Relaxed structures from a DFT study of an adlayer of atomic Cl on Al/Rh-terminated RhAl(110)

They can include metastable forms and reference structures, such as a clean host or a free molecule. Learned potentials proposed many of the starting structures, and made any amorphous part.

A slab (Al32Cl7Rh32), relaxed in rev-vdW-DF2 with the first 32 atoms held:
71
Lattice="10.3569 0 0 -3.4523 9.7646 0 0 0 22.5" pbc="T T F"
Rh 0.863 1.221 6
Al 3.452 1.221 6
Rh 6.042 1.221 6
Al 8.631 1.221 6
Al 0 3.662 6
Rh 2.589 3.662 6
Al 5.178 3.662 6
Rh 7.768 3.662 6
Rh -0.863 6.103 6
Al 1.726 6.103 6
Rh 4.315 6.103 6
Al 6.905 6.103 6
Al -1.726 8.544 6
Rh 0.863 8.544 6
Al 3.452 8.544 6
Rh 6.042 8.544 6
Al 0 0 8.114
Rh 2.589 0 8.114
Al 5.178 0 8.114
Rh 7.768 0 8.114
Rh -0.863 2.441 8.114
Al 1.726 2.441 8.114
Rh 4.315 2.441 8.114
Al 6.905 2.441 8.114
Al -1.726 4.882 8.114
Rh 0.863 4.882 8.114
Al 3.452 4.882 8.114
Rh 6.042 4.882 8.114
Rh -2.589 7.324 8.114
Al 0 7.324 8.114
Rh 2.589 7.324 8.114
Al 5.179 7.324 8.114
Rh 0.857 1.221 10.214
Al 3.447 1.234 10.201
Rh 6.032 1.225 10.183
Al 8.632 1.226 10.184
Rh 2.578 3.672 10.213
Al 5.176 3.679 10.221
Rh 7.761 3.676 10.206
Rh -0.866 6.1 10.226
Rh 4.301 6.114 10.223
Al 6.904 6.111 10.244
Al -1.723 8.538 10.231
Rh 0.844 8.541 10.191
Al 3.443 8.547 10.218
Rh 6.051 8.529 10.195
Al -0.012 3.666 10.25
Al 1.72 6.115 10.253
Rh 7.735 0.067 12.137
Rh 2.648 0.03 12.195
Rh 9.393 2.428 12.207
Rh 4.238 2.516 12.168
Rh 5.942 4.965 12.228
Rh 2.509 7.445 12.248
Rh 7.704 7.411 12.247
Rh 0.783 4.956 12.254
Al 5.171 0.056 12.428
Al 6.844 2.488 12.402
Al -3.448 9.755 12.416
Al 1.646 2.504 12.457
Al 3.414 4.912 12.517
Al 8.616 4.864 12.492
Al 5.168 7.351 12.506
Al -0.013 7.351 12.553
Cl 9.245 0.841 14.267
Cl 2.11 1.254 14.334
Cl 5.511 1.603 14.284
Cl 7.236 4.518 14.353
Cl 2.054 4.692 14.41
Cl -1.303 7.373 14.44
Cl 3.921 7.527 14.409

A slab (Al32Cl7Rh32), relaxed in rev-vdW-DF2 with the first 32 atoms held:
71
Lattice="10.3569 0 0 -3.4523 9.7646 0 0 0 22.5" pbc="T T F"
Rh 0.863 1.221 6
Al 3.452 1.221 6
Rh 6.042 1.221 6
Al 8.631 1.221 6
Al 0 3.662 6
Rh 2.589 3.662 6
Al 5.178 3.662 6
Rh 7.768 3.662 6
Rh -0.863 6.103 6
Al 1.726 6.103 6
Rh 4.315 6.103 6
Al 6.905 6.103 6
Al -1.726 8.544 6
Rh 0.863 8.544 6
Al 3.452 8.544 6
Rh 6.042 8.544 6
Al 0 0 8.114
Rh 2.589 0 8.114
Al 5.178 0 8.114
Rh 7.768 0 8.114
Rh -0.863 2.441 8.114
Al 1.726 2.441 8.114
Rh 4.315 2.441 8.114
Al 6.905 2.441 8.114
Al -1.726 4.882 8.114
Rh 0.863 4.882 8.114
Al 3.452 4.882 8.114
Rh 6.042 4.882 8.114
Rh -2.589 7.324 8.114
Al 0 7.324 8.114
Rh 2.589 7.324 8.114
Al 5.179 7.324 8.114
Rh 0.855 1.228 10.183
Al 3.445 1.228 10.22
Rh 6.025 1.232 10.223
Al 8.612 1.219 10.22
Al -0.015 3.663 10.2
Rh 2.586 3.68 10.191
Rh 7.754 3.669 10.213
Rh -0.865 6.108 10.213
Al 1.734 6.102 10.23
Rh 4.317 6.107 10.225
Al 6.896 6.113 10.249
Al -1.731 8.542 10.184
Rh 0.879 8.54 10.196
Al 3.444 8.542 10.242
Rh 6.026 8.547 10.205
Al 5.164 3.663 10.252
Rh 2.512 0.007 12.14
Rh 7.655 0.069 12.224
Rh 4.172 2.477 12.247
Rh 9.398 2.49 12.167
Rh 0.855 4.818 12.192
Rh -2.61 7.423 12.204
Rh 2.487 7.355 12.245
Rh 5.943 4.934 12.251
Al 10.29 0.042 12.405
Al 1.672 2.431 12.429
Al 0.013 7.322 12.417
Al 5.148 0.001 12.503
Al 6.866 2.47 12.521
Al 8.544 4.939 12.457
Al 5.191 7.344 12.488
Al 3.42 4.886 12.551
Cl 0.33 1.598 14.284
Cl -0.479 4.913 14.332
Cl -1.16 8.093 14.267
Cl 5.063 8.764 14.348
Cl 4.569 1.118 14.407
Cl 6.615 3.83 14.41
Cl 2.975 6.095 14.439

A slab (Al32Cl7Rh32), relaxed in rev-vdW-DF2 with the first 32 atoms held:
71
Lattice="10.3569 0 0 -3.4523 9.7646 0 0 0 22.5" pbc="T T F"
Rh 0.863 1.221 6
Al 3.452 1.221 6
Rh 6.042 1.221 6
Al 8.631 1.221 6
Al 0 3.662 6
Rh 2.589 3.662 6
Al 5.178 3.662 6
Rh 7.768 3.662 6
Rh -0.863 6.103 6
Al 1.726 6.103 6
Rh 4.315 6.103 6
Al 6.905 6.103 6
Al -1.726 8.544 6
Rh 0.863 8.544 6
Al 3.452 8.544 6
Rh 6.042 8.544 6
Al 0 0 8.114
Rh 2.589 0 8.114
Al 5.178 0 8.114
Rh 7.768 0 8.114
Rh -0.863 2.441 8.114
Al 1.726 2.441 8.114
Rh 4.315 2.441 8.114
Al 6.905 2.441 8.114
Al -1.726 4.882 8.114
Rh 0.863 4.882 8.114
Al 3.452 4.882 8.114
Rh 6.042 4.882 8.114
Rh -2.589 7.324 8.114
Al 0 7.324 8.114
Rh 2.589 7.324 8.114
Al 5.179 7.324 8.114
Rh 0.848 1.237 10.201
Al 3.457 1.218 10.225
Rh 6.053 1.216 10.213
Al 8.615 1.214 10.22
Al 0.002 3.648 10.221
Rh 2.604 3.651 10.203
Rh 7.75 3.676 10.223
Rh -0.847 6.096 10.194
Al 1.718 6.1 10.221
Rh 4.31 6.116 10.192
Al 6.906 6.104 10.211
Al 3.45 8.533 10.239
Rh 6.048 8.545 10.209
Al -1.737 8.551 10.22
Rh 0.859 8.555 10.217
Al 5.178 3.671 10.251
Rh 9.498 2.372 12.199
Rh 4.246 2.457 12.239
Rh 0.789 4.887 12.205
Rh 2.591 7.235 12.231
Rh 7.736 7.319 12.19
Rh -0.851 9.73 12.2
Rh 4.243 9.758 12.214
Rh 6.007 4.973 12.25
Al 6.842 2.475 12.443
Al -1.692 4.863 12.399
Al 3.468 4.858 12.387
Al 10.343 0.004 12.476
Al 1.705 2.436 12.478
Al -0.035 7.33 12.456
Al 5.158 7.34 12.473
Al 1.719 9.76 12.499
Cl 8.153 2.386 14.339
Cl 7.542 5.657 14.276
Cl 4.8 1.267 14.408
Cl 1.519 3.76 14.38
Cl 1.213 7.433 14.391
Cl 4.808 8.489 14.418
Cl -2.198 9.743 14.402

A slab (Al32Cl7Rh32), relaxed in rev-vdW-DF2 with the first 32 atoms held:
71
Lattice="10.3569 0 0 -3.4523 9.7646 0 0 0 22.5" pbc="T T F"
Rh 0.863 1.221 6
Al 3.452 1.221 6
Rh 6.042 1.221 6
Al 8.631 1.221 6
Al 0 3.662 6
Rh 2.589 3.662 6
Al 5.178 3.662 6
Rh 7.768 3.662 6
Rh -0.863 6.103 6
Al 1.726 6.103 6
Rh 4.315 6.103 6
Al 6.905 6.103 6
Al -1.726 8.544 6
Rh 0.863 8.544 6
Al 3.452 8.544 6
Rh 6.042 8.544 6
Al 0 0 8.114
Rh 2.589 0 8.114
Al 5.178 0 8.114
Rh 7.768 0 8.114
Rh -0.863 2.441 8.114
Al 1.726 2.441 8.114
Rh 4.315 2.441 8.114
Al 6.905 2.441 8.114
Al -1.726 4.882 8.114
Rh 0.863 4.882 8.114
Al 3.452 4.882 8.114
Rh 6.042 4.882 8.114
Rh -2.589 7.324 8.114
Al 0 7.324 8.114
Rh 2.589 7.324 8.114
Al 5.179 7.324 8.114
Rh 0.857 1.22 10.209
Al 3.455 1.233 10.237
Rh 6.046 1.21 10.217
Al 8.642 1.213 10.22
Rh 2.594 3.649 10.191
Al -0.003 3.66 10.211
Al 5.187 3.665 10.22
Rh 7.752 3.668 10.193
Rh -0.846 6.089 10.223
Al 1.726 6.094 10.249
Rh 4.301 6.114 10.203
Al 6.902 6.116 10.221
Rh 0.853 8.548 10.213
Al 3.448 8.547 10.224
Rh 6.056 8.527 10.203
Al -1.711 8.551 10.219
Rh 2.662 0.005 12.212
Rh 7.756 0.033 12.201
Rh -0.833 2.445 12.19
Rh 4.312 2.531 12.231
Rh 0.897 4.791 12.248
Rh 6.114 4.878 12.205
Rh 2.657 7.306 12.239
Rh -2.592 7.392 12.199
Al 3.434 4.906 12.386
Al 8.597 4.902 12.397
Al 0.063 7.29 12.44
Al 5.185 0.005 12.497
Al 1.746 2.423 12.472
Al 6.941 2.435 12.456
Al 5.197 7.327 12.474
Al -3.439 9.76 12.474
Cl -0.628 4.112 14.274
Cl -1.246 7.376 14.337
Cl 9.103 0.021 14.402
Cl 2.09 1.268 14.415
Cl 5.693 2.336 14.389
Cl 5.4 6.015 14.379
Cl 2.109 8.499 14.408

A slab (Al32Cl8Rh32), relaxed in rev-vdW-DF2 with the first 32 atoms held:
72
Lattice="10.3569 0 0 -3.4523 9.7646 0 0 0 22.5" pbc="T T F"
Rh 0.863 1.221 6
Al 3.452 1.221 6
Rh 6.042 1.221 6
Al 8.631 1.221 6
Al 0 3.662 6
Rh 2.589 3.662 6
Al 5.178 3.662 6
Rh 7.768 3.662 6
Rh -0.863 6.103 6
Al 1.726 6.103 6
Rh 4.315 6.103 6
Al 6.905 6.103 6
Al -1.726 8.544 6
Rh 0.863 8.544 6
Al 3.452 8.544 6
Rh 6.042 8.544 6
Al 0 0 8.114
Rh 2.589 0 8.114
Al 5.178 0 8.114
Rh 7.768 0 8.114
Rh -0.863 2.441 8.114
Al 1.726 2.441 8.114
Rh 4.315 2.441 8.114
Al 6.905 2.441 8.114
Al -1.726 4.882 8.114
Rh 0.863 4.882 8.114
Al 3.452 4.882 8.114
Rh 6.042 4.882 8.114
Rh -2.589 7.324 8.114
Al 0 7.324 8.114
Rh 2.589 7.324 8.114
Al 5.179 7.324 8.114
Rh 0.876 1.211 10.212
Al 3.452 1.221 10.209
Rh 6.028 1.23 10.211
Al 8.631 1.221 10.209
Al 0.001 3.662 10.209
Rh 2.576 3.671 10.211
Al 5.179 3.662 10.209
Rh 7.781 3.653 10.211
Rh -0.876 6.112 10.211
Al 1.726 6.103 10.208
Rh 4.329 6.094 10.211
Al 6.905 6.103 10.208
Al -1.726 8.544 10.208
Rh 0.876 8.534 10.211
Al 3.452 8.544 10.209
Rh 6.028 8.554 10.211
Rh 2.522 0.047 12.181
Rh 4.382 2.394 12.181
Rh 9.427 2.489 12.182
Rh 0.93 4.835 12.182
Rh 5.976 4.93 12.182
Rh -2.523 7.277 12.18
Rh 2.522 7.37 12.181
Rh 4.381 9.717 12.181
Al -0.001 0 12.567
Al 1.726 2.44 12.573
Al 6.905 2.441 12.567
Al -1.724 4.884 12.566
Al 3.454 4.883 12.556
Al -0.001 7.322 12.569
Al 5.179 7.324 12.566
Al 1.725 9.764 12.561
Cl 6.802 0.691 14.369
Cl 0.098 1.756 14.373
Cl 3.339 3.115 14.37
Cl 7.013 4.202 14.37
Cl -0.099 5.567 14.373
Cl 3.562 6.638 14.368
Cl 6.803 8.008 14.371
Cl 0.106 9.079 14.369

A slab (Al32Cl8Rh32), relaxed in rev-vdW-DF2 with the first 32 atoms held:
72
Lattice="10.3569 0 0 -3.4523 9.7646 0 0 0 22.5" pbc="T T F"
Rh 0.863 1.221 6
Al 3.452 1.221 6
Rh 6.042 1.221 6
Al 8.631 1.221 6
Al 0 3.662 6
Rh 2.589 3.662 6
Al 5.178 3.662 6
Rh 7.768 3.662 6
Rh -0.863 6.103 6
Al 1.726 6.103 6
Rh 4.315 6.103 6
Al 6.905 6.103 6
Al -1.726 8.544 6
Rh 0.863 8.544 6
Al 3.452 8.544 6
Rh 6.042 8.544 6
Al 0 0 8.114
Rh 2.589 0 8.114
Al 5.178 0 8.114
Rh 7.768 0 8.114
Rh -0.863 2.441 8.114
Al 1.726 2.441 8.114
Rh 4.315 2.441 8.114
Al 6.905 2.441 8.114
Al -1.726 4.882 8.114
Rh 0.863 4.882 8.114
Al 3.452 4.882 8.114
Rh 6.042 4.882 8.114
Rh -2.589 7.324 8.114
Al 0 7.324 8.114
Rh 2.589 7.324 8.114
Al 5.179 7.324 8.114
Rh 0.878 1.206 10.209
Al 3.459 1.222 10.217
Rh 6.023 1.229 10.209
Al 8.629 1.227 10.217
Rh 7.782 3.647 10.209
Al 0.007 3.663 10.217
Rh 2.571 3.671 10.209
Al 5.177 3.668 10.217
Rh -0.882 6.112 10.209
Al 1.725 6.11 10.217
Rh 4.33 6.088 10.209
Al 6.911 6.104 10.217
Rh 0.878 8.529 10.209
Al 3.459 8.545 10.217
Al -1.727 8.551 10.217
Rh 6.023 8.553 10.209
Rh 2.561 0.058 12.195
Rh 4.379 2.433 12.195
Rh 9.465 2.498 12.195
Rh 0.927 4.874 12.195
Rh 6.013 4.94 12.195
Rh -2.525 7.315 12.195
Rh 2.561 7.381 12.195
Rh 4.379 9.757 12.195
Al 0.003 0.018 12.512
Al 5.194 0.008 12.512
Al 1.742 2.45 12.512
Al 6.907 2.459 12.513
Al -1.71 4.891 12.512
Al 3.455 4.9 12.512
Al 0.003 7.341 12.512
Al 5.194 7.332 12.512
Cl 7.142 1.08 14.386
Cl 0.365 2.212 14.386
Cl 3.69 3.522 14.386
Cl 7.269 4.652 14.386
Cl 0.238 5.964 14.386
Cl 3.817 7.094 14.386
Cl 7.142 8.404 14.386
Cl 0.364 9.535 14.386

A slab (Al32Cl8Rh32), relaxed in rev-vdW-DF2 with the first 32 atoms held:
72
Lattice="10.3569 0 0 -3.4523 9.7646 0 0 0 22.5" pbc="T T F"
Rh 0.863 1.221 6
Al 3.452 1.221 6
Rh 6.042 1.221 6
Al 8.631 1.221 6
Al 0 3.662 6
Rh 2.589 3.662 6
Al 5.178 3.662 6
Rh 7.768 3.662 6
Rh -0.863 6.103 6
Al 1.726 6.103 6
Rh 4.315 6.103 6
Al 6.905 6.103 6
Al -1.726 8.544 6
Rh 0.863 8.544 6
Al 3.452 8.544 6
Rh 6.042 8.544 6
Al 0 0 8.114
Rh 2.589 0 8.114
Al 5.178 0 8.114
Rh 7.768 0 8.114
Rh -0.863 2.441 8.114
Al 1.726 2.441 8.114
Rh 4.315 2.441 8.114
Al 6.905 2.441 8.114
Al -1.726 4.882 8.114
Rh 0.863 4.882 8.114
Al 3.452 4.882 8.114
Rh 6.042 4.882 8.114
Rh -2.589 7.324 8.114
Al 0 7.324 8.114
Rh 2.589 7.324 8.114
Al 5.179 7.324 8.114
Rh 0.844 1.23 10.209
Al 3.451 1.228 10.219
Rh 6.056 1.206 10.208
Al 8.639 1.223 10.219
Rh 2.604 3.647 10.209
Al -0.001 3.67 10.219
Al 5.186 3.663 10.219
Rh 7.749 3.671 10.209
Rh -0.848 6.088 10.209
Al 1.734 6.105 10.218
Rh 4.296 6.112 10.208
Al 6.904 6.111 10.218
Al -1.719 8.546 10.219
Rh 6.056 8.53 10.209
Rh 0.844 8.553 10.208
Al 3.451 8.552 10.218
Rh 7.744 0.058 12.197
Rh -0.8 2.439 12.198
Rh 4.291 2.499 12.197
Rh 0.839 4.941 12.197
Rh 6.105 4.88 12.197
Rh 2.651 7.321 12.197
Rh 7.745 7.381 12.198
Rh -0.801 9.762 12.197
Al 0.017 0.008 12.503
Al 5.179 0.019 12.502
Al 6.922 2.449 12.503
Al 1.727 2.46 12.504
Al -1.725 4.902 12.504
Al 3.469 4.89 12.502
Al 0.017 7.331 12.504
Al 5.179 7.343 12.503
Cl 2 1.12 14.386
Cl 5.567 2.262 14.386
Cl 8.905 3.562 14.387
Cl 2.116 4.701 14.385
Cl 5.454 6.004 14.385
Cl -1.336 7.142 14.387
Cl 2.001 8.445 14.385
Cl 5.568 9.585 14.386

A slab (Al32Cl9Rh32), relaxed in rev-vdW-DF2 with the first 32 atoms held:
73
Lattice="10.3569 0 0 -3.4523 9.7646 0 0 0 22.5" pbc="T T F"
Rh 0.863 1.221 6
Al 3.452 1.221 6
Rh 6.042 1.221 6
Al 8.631 1.221 6
Al 0 3.662 6
Rh 2.589 3.662 6
Al 5.178 3.662 6
Rh 7.768 3.662 6
Rh -0.863 6.103 6
Al 1.726 6.103 6
Rh 4.315 6.103 6
Al 6.905 6.103 6
Al -1.726 8.544 6
Rh 0.863 8.544 6
Al 3.452 8.544 6
Rh 6.042 8.544 6
Al 0 0 8.114
Rh 2.589 0 8.114
Al 5.178 0 8.114
Rh 7.768 0 8.114
Rh -0.863 2.441 8.114
Al 1.726 2.441 8.114
Rh 4.315 2.441 8.114
Al 6.905 2.441 8.114
Al -1.726 4.882 8.114
Rh 0.863 4.882 8.114
Al 3.452 4.882 8.114
Rh 6.042 4.882 8.114
Rh -2.589 7.324 8.114
Al 0 7.324 8.114
Rh 2.589 7.324 8.114
Al 5.179 7.324 8.114
Rh 0.885 1.217 10.208
Al 3.453 1.238 10.223
Rh 6.031 1.232 10.21
Al 8.637 1.206 10.208
Al -0.001 3.643 10.224
Rh 7.778 3.65 10.21
Rh 2.566 3.665 10.208
Al 5.171 3.677 10.209
Rh -0.856 6.105 10.195
Al 1.709 6.104 10.232
Rh 4.309 6.109 10.189
Al 6.9 6.107 10.226
Al -1.71 8.542 10.232
Rh 0.855 8.542 10.196
Al 3.457 8.54 10.226
Rh 6.048 8.538 10.189
Rh 9.465 2.385 12.184
Rh 4.342 2.497 12.184
Rh 0.766 4.883 12.213
Rh 6 4.934 12.175
Rh 2.644 7.269 12.205
Rh 7.712 7.378 12.205
Rh 4.356 9.712 12.174
Rh -0.767 9.763 12.212
Al -1.731 4.911 12.397
Al 3.404 4.93 12.422
Al -3.405 9.717 12.425
Al 1.73 9.738 12.397
Al 6.904 2.44 12.485
Al 1.728 2.438 12.811
Al 0 7.324 12.812
Al 5.178 7.324 12.812
Cl 6.334 0.808 14.269
Cl 9.666 0.965 14.321
Cl 4.139 3.913 14.317
Cl 7.47 4.072 14.269
Cl -1.635 7.108 14.446
Cl 1.636 7.531 14.447
Cl 2.518 0.937 14.463
Cl 0.935 3.936 14.458
Cl 5.178 7.317 14.973

A slab (Al32Cl9Rh32), relaxed in rev-vdW-DF2 with the first 32 atoms held:
73
Lattice="10.3569 0 0 -3.4523 9.7646 0 0 0 22.5" pbc="T T F"
Rh 0.863 1.221 6
Al 3.452 1.221 6
Rh 6.042 1.221 6
Al 8.631 1.221 6
Al 0 3.662 6
Rh 2.589 3.662 6
Al 5.178 3.662 6
Rh 7.768 3.662 6
Rh -0.863 6.103 6
Al 1.726 6.103 6
Rh 4.315 6.103 6
Al 6.905 6.103 6
Al -1.726 8.544 6
Rh 0.863 8.544 6
Al 3.452 8.544 6
Rh 6.042 8.544 6
Al 0 0 8.114
Rh 2.589 0 8.114
Al 5.178 0 8.114
Rh 7.768 0 8.114
Rh -0.863 2.441 8.114
Al 1.726 2.441 8.114
Rh 4.315 2.441 8.114
Al 6.905 2.441 8.114
Al -1.726 4.882 8.114
Rh 0.863 4.882 8.114
Al 3.452 4.882 8.114
Rh 6.042 4.882 8.114
Rh -2.589 7.324 8.114
Al 0 7.324 8.114
Rh 2.589 7.324 8.114
Al 5.179 7.324 8.114
Rh 0.881 1.202 10.235
Rh 6.014 1.232 10.22
Al 8.633 1.208 10.208
Al 5.17 3.648 10.242
Al -0.029 3.683 10.214
Rh 2.612 3.651 10.235
Rh 7.764 3.656 10.175
Rh -0.858 6.108 10.174
Al 1.74 6.104 10.208
Rh 4.317 6.086 10.196
Al 6.913 6.096 10.211
Al 3.462 8.538 10.175
Rh 6.059 8.547 10.198
Al -1.715 8.556 10.241
Rh 0.845 8.566 10.221
Al 3.439 1.229 10.282
Rh 2.678 7.319 12.149
Rh 4.345 9.686 12.147
Rh 9.4 2.465 12.195
Rh 6.121 4.837 12.169
Rh 0.811 4.963 12.196
Rh -2.517 7.259 12.168
Al 1.583 2.541 12.29
Rh 4.324 2.467 12.331
Rh -0.887 9.746 12.331
Al 6.945 2.425 12.436
Al 0.031 7.29 12.435
Al 1.735 9.76 12.381
Al 5.243 7.275 12.461
Al 10.307 0.001 12.676
Al 3.432 4.931 12.693
Al -1.71 4.868 12.857
Cl 2.584 1.838 14.163
Cl 2.93 8.897 14.2
Cl 4.996 5.535 14.341
Cl 6.763 8.07 14.325
Cl 9.732 1.508 14.419
Cl 5.902 2.334 14.416
Cl 1.806 4.967 14.426
Cl -0.258 8.302 14.415
Cl 8.552 4.934 15.012

A slab (Al32Cl9Rh32), relaxed in rev-vdW-DF2 with the first 32 atoms held:
73
Lattice="10.3569 0 0 -3.4523 9.7646 0 0 0 22.5" pbc="T T F"
Rh 0.863 1.221 6
Al 3.452 1.221 6
Rh 6.042 1.221 6
Al 8.631 1.221 6
Al 0 3.662 6
Rh 2.589 3.662 6
Al 5.178 3.662 6
Rh 7.768 3.662 6
Rh -0.863 6.103 6
Al 1.726 6.103 6
Rh 4.315 6.103 6
Al 6.905 6.103 6
Al -1.726 8.544 6
Rh 0.863 8.544 6
Al 3.452 8.544 6
Rh 6.042 8.544 6
Al 0 0 8.114
Rh 2.589 0 8.114
Al 5.178 0 8.114
Rh 7.768 0 8.114
Rh -0.863 2.441 8.114
Al 1.726 2.441 8.114
Rh 4.315 2.441 8.114
Al 6.905 2.441 8.114
Al -1.726 4.882 8.114
Rh 0.863 4.882 8.114
Al 3.452 4.882 8.114
Rh 6.042 4.882 8.114
Rh -2.589 7.324 8.114
Al 0 7.324 8.114
Rh 2.589 7.324 8.114
Al 5.179 7.324 8.114
Rh 0.887 1.217 10.21
Al 3.454 1.238 10.224
Rh 6.033 1.232 10.21
Al 8.639 1.206 10.21
Al -0.002 3.644 10.224
Rh 2.566 3.665 10.21
Al 5.171 3.677 10.21
Rh 7.776 3.651 10.209
Rh -0.857 6.104 10.194
Al 1.709 6.106 10.232
Rh 4.309 6.109 10.19
Al 6.9 6.107 10.227
Al -1.709 8.541 10.233
Rh 0.857 8.543 10.194
Al 3.457 8.54 10.227
Rh 6.048 8.538 10.189
Rh 9.464 2.386 12.185
Rh 4.346 2.496 12.184
Rh 0.763 4.887 12.211
Rh 6 4.933 12.177
Rh 2.643 7.271 12.205
Rh 7.713 7.376 12.205
Rh 4.356 9.714 12.177
Rh -0.764 9.76 12.213
Al -1.732 4.906 12.399
Al 3.4 4.932 12.424
Al -3.401 9.715 12.424
Al 1.731 9.74 12.399
Al 6.905 2.442 12.485
Al 1.728 2.442 12.801
Al 0 7.323 12.825
Al 5.178 7.324 12.81
Cl 6.333 0.808 14.273
Cl 9.663 0.963 14.317
Cl 4.145 3.918 14.316
Cl 7.475 4.075 14.274
Cl 2.518 0.945 14.458
Cl 0.936 3.938 14.457
Cl -1.64 7.119 14.453
Cl 1.64 7.529 14.453
Cl 5.179 7.322 14.971

A slab (Al32Cl9Rh32), relaxed in rev-vdW-DF2 with the first 32 atoms held:
73
Lattice="10.3569 0 0 -3.4523 9.7646 0 0 0 22.5" pbc="T T F"
Rh 0.863 1.221 6
Al 3.452 1.221 6
Rh 6.042 1.221 6
Al 8.631 1.221 6
Al 0 3.662 6
Rh 2.589 3.662 6
Al 5.178 3.662 6
Rh 7.768 3.662 6
Rh -0.863 6.103 6
Al 1.726 6.103 6
Rh 4.315 6.103 6
Al 6.905 6.103 6
Al -1.726 8.544 6
Rh 0.863 8.544 6
Al 3.452 8.544 6
Rh 6.042 8.544 6
Al 0 0 8.114
Rh 2.589 0 8.114
Al 5.178 0 8.114
Rh 7.768 0 8.114
Rh -0.863 2.441 8.114
Al 1.726 2.441 8.114
Rh 4.315 2.441 8.114
Al 6.905 2.441 8.114
Al -1.726 4.882 8.114
Rh 0.863 4.882 8.114
Al 3.452 4.882 8.114
Rh 6.042 4.882 8.114
Rh -2.589 7.324 8.114
Al 0 7.324 8.114
Rh 2.589 7.324 8.114
Al 5.179 7.324 8.114
Rh 0.841 1.225 10.209
Al 3.446 1.237 10.21
Rh 6.051 1.208 10.211
Al 8.629 1.203 10.223
Al -0.017 3.665 10.233
Rh 2.582 3.669 10.191
Al 5.172 3.665 10.228
Rh 7.774 3.664 10.196
Rh -0.871 6.102 10.195
Al 1.731 6.099 10.225
Rh 4.322 6.096 10.189
Al 6.92 6.101 10.232
Al 3.46 8.529 10.209
Rh 6.064 8.54 10.207
Al -1.726 8.563 10.223
Rh 0.853 8.556 10.209
Rh 2.62 0.056 12.184
Rh 9.396 2.443 12.211
Rh 4.274 2.491 12.178
Rh 0.918 4.83 12.205
Rh 5.985 4.938 12.206
Rh -2.494 7.323 12.212
Rh 2.631 7.271 12.174
Rh 4.291 9.707 12.184
Al 1.676 2.49 12.421
Al 6.9 2.468 12.395
Al 0.004 7.3 12.395
Al 5.225 7.276 12.428
Al 1.729 9.763 12.485
Al -1.725 4.881 12.811
Al 3.453 4.884 12.811
Al -3.45 9.762 12.814
Cl 2.425 1.48 14.315
Cl 5.759 1.626 14.272
Cl 1.165 8.131 14.265
Cl 4.498 8.296 14.325
Cl 6.995 4.672 14.446
Cl -0.091 5.097 14.447
Cl 9.574 1.501 14.46
Cl -2.653 8.263 14.463
Cl 3.449 4.881 14.972

A slab (Al32Cl10Rh32), relaxed in rev-vdW-DF2 with the first 32 atoms held:
74
Lattice="10.3569 0 0 -3.4523 9.7646 0 0 0 22.5" pbc="T T F"
Rh 0.863 1.221 6
Al 3.452 1.221 6
Rh 6.042 1.221 6
Al 8.631 1.221 6
Al 0 3.662 6
Rh 2.589 3.662 6
Al 5.178 3.662 6
Rh 7.768 3.662 6
Rh -0.863 6.103 6
Al 1.726 6.103 6
Rh 4.315 6.103 6
Al 6.905 6.103 6
Al -1.726 8.544 6
Rh 0.863 8.544 6
Al 3.452 8.544 6
Rh 6.042 8.544 6
Al 0 0 8.114
Rh 2.589 0 8.114
Al 5.178 0 8.114
Rh 7.768 0 8.114
Rh -0.863 2.441 8.114
Al 1.726 2.441 8.114
Rh 4.315 2.441 8.114
Al 6.905 2.441 8.114
Al -1.726 4.882 8.114
Rh 0.863 4.882 8.114
Al 3.452 4.882 8.114
Rh 6.042 4.882 8.114
Rh -2.589 7.324 8.114
Al 0 7.324 8.114
Rh 2.589 7.324 8.114
Al 5.179 7.324 8.114
Rh 0.86 1.238 10.179
Al 3.455 1.206 10.191
Rh 6.069 1.209 10.2
Al -0.006 3.644 10.24
Rh 7.785 3.641 10.199
Rh 2.567 3.678 10.209
Al 5.174 3.663 10.179
Rh -0.847 6.084 10.214
Al 1.723 6.104 10.246
Rh 4.286 6.123 10.21
Al 6.91 6.111 10.19
Rh 0.89 8.534 10.215
Rh 6.02 8.547 10.188
Al -1.752 8.56 10.216
Al 8.664 1.196 10.285
Al 3.461 8.56 10.251
Rh 4.268 2.469 12.128
Rh 5.969 4.927 12.124
Rh -2.533 7.281 12.162
Rh -0.8 9.708 12.153
Rh 7.72 0.022 12.312
Rh -0.86 2.452 12.288
Rh 0.843 4.879 12.261
Rh 2.591 7.325 12.267
Al 1.693 2.327 12.433
Al 6.886 2.467 12.445
Al 8.546 4.849 12.448
Al 5.258 7.411 12.422
Al 3.456 4.852 12.477
Al -0.009 7.328 12.471
Al 5.164 0.082 12.584
Al 9.762 0.404 13.89
Cl 4.03 6.399 14.248
Cl 2.137 3.88 14.252
Cl 6.872 4.116 14.27
Cl -0.633 5.732 14.289
Cl 1.293 8.2 14.32
Cl 1.727 0.605 14.357
Cl 4.894 1.64 14.376
Cl 6.876 7.895 14.372
Cl -0.755 2.472 14.807
Cl 4.281 9.67 14.815
